Relaxed crystal structures

K8Sr8PbSn7HBr2Cl36F (P1), relaxed in r2SCAN:
{"group": "P1", "cell": {"a": 8.676, "b": 16.091, "c": 12.564, "alpha": 90.46, "beta": 90.37, "gamma": 89.92}, "sites": [["K", "1a", 0.508, 0.0235, 0.167], ["K", "1a", 0.5054, 0.2852, 0.3287], ["K", "1a", 0.5056, 0.5032, 0.8093], ["K", "1a", 0.5122, 0.242, 0.6517], ["K", "1a", 0.5205, 0.5389, 0.1528], ["K", "1a", 0.509, 0.7814, 0.3205], ["K", "1a", 0.5242, 0.0169, 0.8241], ["K", "1a", 0.516, 0.7488, 0.6544], ["Sr", "1a", 0.0164, 0.0246, 0.1636], ["Sr", "1a", 0.0112, 0.2784, 0.3082], ["Sr", "1a", 0.0133, 0.5019, 0.8115], ["Sr", "1a", 0.0162, 0.2501, 0.6619], ["Sr", "1a", 0.0142, 0.5222, 0.1575], ["Sr", "1a", 0.0107, 0.7745, 0.311], ["Sr", "1a", 0.0144, 0.0049, 0.8145], ["Sr", "1a", 0.0138, 0.7531, 0.6629], ["Pb", "1a", 0.2759, 0.2375, 0.9824], ["Sn", "1a", 0.6946, 0.2796, 0.9814], ["Sn", "1a", 0.7604, 0.4928, 0.4849], ["Sn", "1a", 0.2661, 0.0349, 0.4912], ["Sn", "1a", 0.2655, 0.7434, 0.9854], ["Sn", "1a", 0.7613, 0.9928, 0.4874], ["Sn", "1a", 0.7608, 0.787, 0.9852], ["Sn", "1a", 0.2641, 0.5356, 0.4842], ["H", "1a", 0.4777, 0.3064, 0.0399], ["F", "1a", 0.5523, 0.1939, 0.8982], ["Br", "1a", 0.7651, 0.3639, 0.7581], ["Br", "1a", 0.7551, 0.1801, 0.1677], ["Cl", "1a", 0.964, 0.0938, 0.3836], ["Cl", "1a", 0.064, 0.3421, 0.0875], ["Cl", "1a", 0.0613, 0.4346, 0.5854], ["Cl", "1a", 0.9639, 0.1816, 0.8795], ["Cl", "1a", 0.9642, 0.5924, 0.3808], ["Cl", "1a", 0.0629, 0.8451, 0.0884], ["Cl", "1a", 0.0594, 0.9349, 0.5923], ["Cl", "1a", 0.966, 0.6836, 0.8849], ["Cl", "1a", 0.243, 0.033, 0.9873], ["Cl", "1a", 0.7944, 0.2807, 0.4851], ["Cl", "1a", 0.787, 0.4987, 0.9863], ["Cl", "1a", 0.2315, 0.2453, 0.4837], ["Cl", "1a", 0.2414, 0.5269, 0.9839], ["Cl", "1a", 0.7921, 0.7817, 0.4886], ["Cl", "1a", 0.7922, 0.9978, 0.991], ["Cl", "1a", 0.2327, 0.748, 0.4854], ["Cl", "1a", 0.5532, 0.0966, 0.4051], ["Cl", "1a", 0.4659, 0.4304, 0.5667], ["Cl", "1a", 0.5571, 0.5967, 0.3969], ["Cl", "1a", 0.4698, 0.8428, 0.0798], ["Cl", "1a", 0.4702, 0.9352, 0.5828], ["Cl", "1a", 0.5578, 0.6853, 0.8934], ["Cl", "1a", 0.2446, 0.1671, 0.2055], ["Cl", "1a", 0.7738, 0.4167, 0.2627], ["Cl", "1a", 0.2515, 0.112, 0.7078], ["Cl", "1a", 0.2414, 0.6653, 0.205], ["Cl", "1a", 0.7835, 0.9153, 0.267], ["Cl", "1a", 0.7835, 0.8635, 0.7695], ["Cl", "1a", 0.2422, 0.6124, 0.7049], ["Cl", "1a", 0.242, 0.4314, 0.3053], ["Cl", "1a", 0.2447, 0.3462, 0.8018], ["Cl", "1a", 0.7864, 0.0966, 0.6632], ["Cl", "1a", 0.7892, 0.6827, 0.1624], ["Cl", "1a", 0.2384, 0.9307, 0.3109], ["Cl", "1a", 0.2371, 0.847, 0.812], ["Cl", "1a", 0.7898, 0.5977, 0.662]]}

K8Sr8PbSn7HCl38F (P1), relaxed in r2SCAN:
{"group": "P1", "cell": {"a": 17.292, "b": 8.016, "c": 12.514, "alpha": 90.39, "beta": 90.52, "gamma": 89.96}, "sites": [["K", "1a", 0.254, 0.05, 0.165], ["K", "1a", 0.2509, 0.5543, 0.3265], ["K", "1a", 0.2563, 0.0123, 0.8145], ["K", "1a", 0.2555, 0.4892, 0.6681], ["K", "1a", 0.7553, 0.0615, 0.1523], ["K", "1a", 0.7493, 0.5626, 0.3202], ["K", "1a", 0.7507, 0.9798, 0.8217], ["K", "1a", 0.755, 0.4804, 0.6548], ["Sr", "1a", 0.0068, 0.0414, 0.1612], ["Sr", "1a", 0.0035, 0.5448, 0.3107], ["Sr", "1a", 0.0055, 0.9942, 0.8126], ["Sr", "1a", 0.0049, 0.4971, 0.6637], ["Sr", "1a", 0.5008, 0.0417, 0.1618], ["Sr", "1a", 0.499, 0.5445, 0.3114], ["Sr", "1a", 0.4995, 0.9998, 0.8152], ["Sr", "1a", 0.5021, 0.4982, 0.6663], ["Pb", "1a", 0.1453, 0.4668, 0.9856], ["Sn", "1a", 0.3511, 0.5589, 0.9875], ["Sn", "1a", 0.3759, 0.9737, 0.4892], ["Sn", "1a", 0.1306, 0.0664, 0.489], ["Sn", "1a", 0.6225, 0.4825, 0.9884], ["Sn", "1a", 0.8787, 0.5583, 0.9869], ["Sn", "1a", 0.8771, 0.9787, 0.4855], ["Sn", "1a", 0.6279, 0.0654, 0.4889], ["H", "1a", 0.2393, 0.6045, 0.0523], ["F", "1a", 0.2758, 0.3996, 0.897], ["Cl", "1a", 0.476, 0.1809, 0.3826], ["Cl", "1a", 0.0358, 0.6802, 0.0891], ["Cl", "1a", 0.0271, 0.8601, 0.5891], ["Cl", "1a", 0.4734, 0.359, 0.8847], ["Cl", "1a", 0.9809, 0.1796, 0.3833], ["Cl", "1a", 0.5209, 0.6801, 0.0878], ["Cl", "1a", 0.5258, 0.8636, 0.59], ["Cl", "1a", 0.9831, 0.3582, 0.8872], ["Cl", "1a", 0.1231, 0.0525, 0.9867], ["Cl", "1a", 0.3908, 0.556, 0.4908], ["Cl", "1a", 0.3843, 0.994, 0.991], ["Cl", "1a", 0.1146, 0.4852, 0.4869], ["Cl", "1a", 0.6116, 0.0533, 0.9874], ["Cl", "1a", 0.8932, 0.5549, 0.488], ["Cl", "1a", 0.8958, 0.9859, 0.9882], ["Cl", "1a", 0.6112, 0.4861, 0.4867], ["Cl", "1a", 0.2737, 0.1844, 0.4019], ["Cl", "1a", 0.2314, 0.8574, 0.5774], ["Cl", "1a", 0.7745, 0.1854, 0.3966], ["Cl", "1a", 0.7299, 0.684, 0.0766], ["Cl", "1a", 0.731, 0.8582, 0.5762], ["Cl", "1a", 0.7765, 0.3554, 0.8986], ["Cl", "1a", 0.1224, 0.3253, 0.2066], ["Cl", "1a", 0.3818, 0.821, 0.2651], ["Cl", "1a", 0.3849, 0.7244, 0.7658], ["Cl", "1a", 0.1219, 0.2193, 0.7107], ["Cl", "1a", 0.6145, 0.3271, 0.2063], ["Cl", "1a", 0.8899, 0.8245, 0.2649], ["Cl", "1a", 0.8889, 0.7134, 0.7684], ["Cl", "1a", 0.6177, 0.2149, 0.708], ["Cl", "1a", 0.3772, 0.3595, 0.1647], ["Cl", "1a", 0.121, 0.8562, 0.3091], ["Cl", "1a", 0.1213, 0.6887, 0.8075], ["Cl", "1a", 0.3871, 0.1866, 0.6646], ["Cl", "1a", 0.8933, 0.3537, 0.1645], ["Cl", "1a", 0.6115, 0.8545, 0.3103], ["Cl", "1a", 0.6134, 0.6879, 0.8101], ["Cl", "1a", 0.8933, 0.1851, 0.6643]]}

K8Sr8PbSn7HCl38F (P1), relaxed in r2SCAN+rVV10:
{"group": "P1", "cell": {"a": 17.171, "b": 7.907, "c": 12.384, "alpha": 90.41, "beta": 90.45, "gamma": 89.95}, "sites": [["K", "1a", 0.254, 0.05, 0.165], ["K", "1a", 0.2512, 0.5578, 0.3245], ["K", "1a", 0.2564, 0.0107, 0.8145], ["K", "1a", 0.2561, 0.4858, 0.6676], ["K", "1a", 0.7555, 0.066, 0.1532], ["K", "1a", 0.75, 0.5668, 0.3206], ["K", "1a", 0.7511, 0.9774, 0.8219], ["K", "1a", 0.7554, 0.4773, 0.6553], ["Sr", "1a", 0.0065, 0.0461, 0.1616], ["Sr", "1a", 0.0042, 0.5489, 0.3118], ["Sr", "1a", 0.006, 0.9923, 0.8137], ["Sr", "1a", 0.0051, 0.4949, 0.6649], ["Sr", "1a", 0.5006, 0.0466, 0.1615], ["Sr", "1a", 0.5, 0.548, 0.3108], ["Sr", "1a", 0.5005, 0.9961, 0.8153], ["Sr", "1a", 0.5025, 0.4951, 0.6658], ["Pb", "1a", 0.1466, 0.465, 0.985], ["Sn", "1a", 0.3524, 0.5632, 0.9878], ["Sn", "1a", 0.376, 0.9677, 0.491], ["Sn", "1a", 0.1313, 0.0734, 0.4875], ["Sn", "1a", 0.6242, 0.4776, 0.9868], ["Sn", "1a", 0.8786, 0.5651, 0.9897], ["Sn", "1a", 0.8769, 0.9728, 0.4886], ["Sn", "1a", 0.6288, 0.0721, 0.4865], ["H", "1a", 0.2395, 0.609, 0.0549], ["F", "1a", 0.2766, 0.3996, 0.8963], ["Cl", "1a", 0.477, 0.1832, 0.3845], ["Cl", "1a", 0.0353, 0.6824, 0.0877], ["Cl", "1a", 0.0274, 0.859, 0.5884], ["Cl", "1a", 0.4741, 0.358, 0.8871], ["Cl", "1a", 0.9813, 0.1824, 0.3858], ["Cl", "1a", 0.521, 0.6827, 0.0856], ["Cl", "1a", 0.5262, 0.8615, 0.5887], ["Cl", "1a", 0.984, 0.3574, 0.8903], ["Cl", "1a", 0.1245, 0.0515, 0.9876], ["Cl", "1a", 0.3901, 0.5563, 0.4903], ["Cl", "1a", 0.3834, 0.9941, 0.9905], ["Cl", "1a", 0.1164, 0.4857, 0.4879], ["Cl", "1a", 0.6133, 0.0545, 0.9875], ["Cl", "1a", 0.8925, 0.5559, 0.4889], ["Cl", "1a", 0.8944, 0.9868, 0.989], ["Cl", "1a", 0.6129, 0.4864, 0.4865], ["Cl", "1a", 0.2747, 0.1877, 0.4023], ["Cl", "1a", 0.2315, 0.855, 0.577], ["Cl", "1a", 0.7751, 0.1895, 0.3987], ["Cl", "1a", 0.7303, 0.6885, 0.0761], ["Cl", "1a", 0.7312, 0.855, 0.5755], ["Cl", "1a", 0.7769, 0.3535, 0.9002], ["Cl", "1a", 0.1233, 0.3267, 0.2084], ["Cl", "1a", 0.3817, 0.8223, 0.2642], ["Cl", "1a", 0.3844, 0.7227, 0.7651], ["Cl", "1a", 0.1229, 0.2192, 0.7122], ["Cl", "1a", 0.6169, 0.3289, 0.2077], ["Cl", "1a", 0.8889, 0.8265, 0.2643], ["Cl", "1a", 0.888, 0.7133, 0.7679], ["Cl", "1a", 0.6191, 0.2146, 0.7098], ["Cl", "1a", 0.3787, 0.3586, 0.1661], ["Cl", "1a", 0.1217, 0.8569, 0.3075], ["Cl", "1a", 0.1227, 0.6898, 0.8065], ["Cl", "1a", 0.3872, 0.1866, 0.6668], ["Cl", "1a", 0.892, 0.3561, 0.1679], ["Cl", "1a", 0.6133, 0.8569, 0.3077], ["Cl", "1a", 0.6153, 0.687, 0.8079], ["Cl", "1a", 0.8924, 0.1846, 0.6677]]}
